Relaxed crystal structures

EuPdAs (P63/mmc), relaxed in r2SCAN:
{"group": "P6_3/mmc", "cell": {"a": 4.292, "c": 8.33}, "sites": [["Eu", "2a", 0, 0, 0], ["Pd", "2c", "1/3", "2/3", 0.25], ["As", "2d", "1/3", "2/3", 0.75]]}

EuNiP (P63/mmc), relaxed in r2SCAN:
{"group": "P6_3/mmc", "cell": {"a": 3.893, "c": 8.424}, "sites": [["Eu", "2a", 0, 0, 0], ["Ni", "2c", "1/3", "2/3", 0.25], ["P", "2d", "1/3", "2/3", 0.75]]}

ScNiAs (Pnma), relaxed in r2SCAN:
{"group": "Pnma", "cell": {"a": 6.523, "b": 3.862, "c": 7.217}, "sites": [["Sc", "4c", 0.0203, 0.25, 0.6908], ["Ni", "4c", 0.1371, 0.25, 0.0613], ["As", "4c", 0.7613, 0.25, 0.1168]]}

LuNiP (Pnma), relaxed in r2SCAN:
{"group": "Pnma", "cell": {"a": 6.534, "b": 3.838, "c": 7.191}, "sites": [["Lu", "4c", 0.0158, 0.25, 0.6898], ["Ni", "4c", 0.1451, 0.25, 0.0611], ["P", "4c", 0.7715, 0.25, 0.1118]]}

ScNiP (P-62m), relaxed in r2SCAN:
{"group": "P-62m", "cell": {"a": 6.236, "c": 3.707}, "sites": [["Sc", "3g", 0.5864, 0, 0.5], ["Ni", "3f", 0.2514, 0, 0], ["P", "2c", "1/3", "2/3", 0], ["P", "1b", 0, 0, 0.5]]}

ScPdP (Pnma), relaxed in r2SCAN:
{"group": "Pnma", "cell": {"a": 6.588, "b": 3.825, "c": 7.512}, "sites": [["Sc", "4c", 0.0346, 0.25, 0.6831], ["Pd", "4c", 0.1451, 0.25, 0.0613], ["P", "4c", 0.743, 0.25, 0.1256]]}

LuNiP (P63/mmc), relaxed in r2SCAN:
{"group": "P6_3/mmc", "cell": {"a": 3.818, "c": 7.534}, "sites": [["Lu", "2a", 0, 0, 0], ["Ni", "2c", "1/3", "2/3", 0.25], ["P", "2d", "1/3", "2/3", 0.75]]}
